Relaxed structures: CoCrF6

In CoCrF6, every Cr atom was replaced by Mn or W. Each began in the structure of CoCrF6, and the atoms and the lattice relaxed within its symmetry.

CoMnF6 (R-3), spin-polarized, relaxed in r2SCAN (VASP):
{"group": "R-3", "cell": {"a": 4.886, "c": 13.245}, "sites": [["Co", "3a", 0, 0, 0], ["F", "18f", 0.0155, 0.6427, 0.2464], ["Mn", "3b", 0, 0, 0.5]]}

CoMnF6 (R-3), spin-polarized, relaxed in PBEsol (VASP):
{"group": "R-3", "cell": {"a": 4.903, "c": 13.186}, "sites": [["Co", "3a", 0, 0, 0], ["F", "18f", 0.011, 0.6352, 0.247], ["Mn", "3b", 0, 0, 0.5]]}

CoWF6 (R-3), spin-polarized, relaxed in PBEsol (VASP):
{"group": "R-3", "cell": {"a": 5.16, "c": 13.967}, "sites": [["Co", "3a", 0, 0, 0], ["F", "18f", 0.008, 0.6225, 0.2489], ["W", "3b", 0, 0, 0.5]]}

CoWF6 (R-3), held on the lattice of CoCrF6, spin-polarized, relaxed in r2SCAN (VASP):
{"group": "R-3", "cell": {"a": 4.897, "c": 13.248}, "sites": [["Co", "3a", 0, 0, 0], ["F", "18f", 0.0016, 0.3418, 0.0818], ["W", "3b", 0, 0, 0.5]]}

CoWF6 (R-3), held on the lattice of CoCrF6, spin-polarized, relaxed in PBEsol (VASP):
{"group": "R-3", "cell": {"a": 4.92, "c": 13.197}, "sites": [["Co", "3a", 0, 0, 0], ["F", "18f", 0.0015, 0.3259, 0.5836], ["W", "3b", 0, 0, 0.5]]}
